Relaxed crystal structures

KAg2CaTe4 (I4mm), relaxed in r2SCAN:
{"group": "I4mm", "cell": {"a": 4.438, "c": 23.855}, "sites": [["K", "2a", 0, 0, 0], ["Ag", "4b", 0, 0.5, 0.1395], ["Ca", "2a", 0, 0, 0.7671], ["Te", "2a", 0, 0, 0.2223], ["Te", "2a", 0, 0, 0.5654], ["Te", "4b", 0, 0.5, 0.3737]]}

TlAgTe2 (I-42d), relaxed in r2SCAN:
{"group": "I-42d", "cell": {"a": 6.552, "c": 13.154}, "sites": [["Ag", "4a", 0, 0, 0], ["Tl", "4b", 0, 0, 0.5], ["Te", "8d", 0.2351, 0.25, 0.125]]}

Ag2SnTe3 (Imm2), relaxed in r2SCAN:
{"group": "Imm2", "cell": {"a": 13.604, "b": 4.588, "c": 6.461}, "sites": [["Sn", "2a", 0, 0, 0], ["Ag", "4c", 0.3334, 0, 0.0316], ["Te", "2b", 0, 0.5, 0.2721], ["Te", "4c", 0.1702, 0, 0.7697]]}

Ag2SiTe3 (Imm2), relaxed in r2SCAN:
{"group": "Imm2", "cell": {"a": 13.091, "b": 4.347, "c": 6.434}, "sites": [["Si", "2a", 0, 0, 0], ["Ag", "4c", 0.339, 0, 0.0285], ["Te", "2b", 0, 0.5, 0.2428], ["Te", "4c", 0.1605, 0, 0.7925]]}

Tl2AgAuTe4 (I-4), relaxed in r2SCAN:
{"group": "I-4", "cell": {"a": 6.518, "c": 13.179}, "sites": [["Ag", "2a", 0, 0, 0], ["Au", "2c", 0, 0.5, 0.25], ["Tl", "2b", 0, 0, 0.5], ["Tl", "2d", 0, 0.5, 0.75], ["Te", "8g", 0.2296, 0.2536, 0.1264]]}

Tl2AgCuTe4 (I-4), relaxed in r2SCAN:
{"group": "I-4", "cell": {"a": 6.408, "c": 12.998}, "sites": [["Ag", "2a", 0, 0, 0], ["Cu", "2c", 0, 0.5, 0.25], ["Tl", "2b", 0, 0, 0.5], ["Tl", "2d", 0, 0.5, 0.75], ["Te", "8g", 0.2185, 0.2647, 0.1308]]}

TlAgTe2 (P-4m2), relaxed in r2SCAN:
{"group": "P-4m2", "cell": {"a": 4.654, "c": 6.516}, "sites": [["Ag", "1a", 0, 0, 0], ["Tl", "1c", 0.5, 0.5, 0.5], ["Te", "2g", 0, 0.5, 0.2322]]}
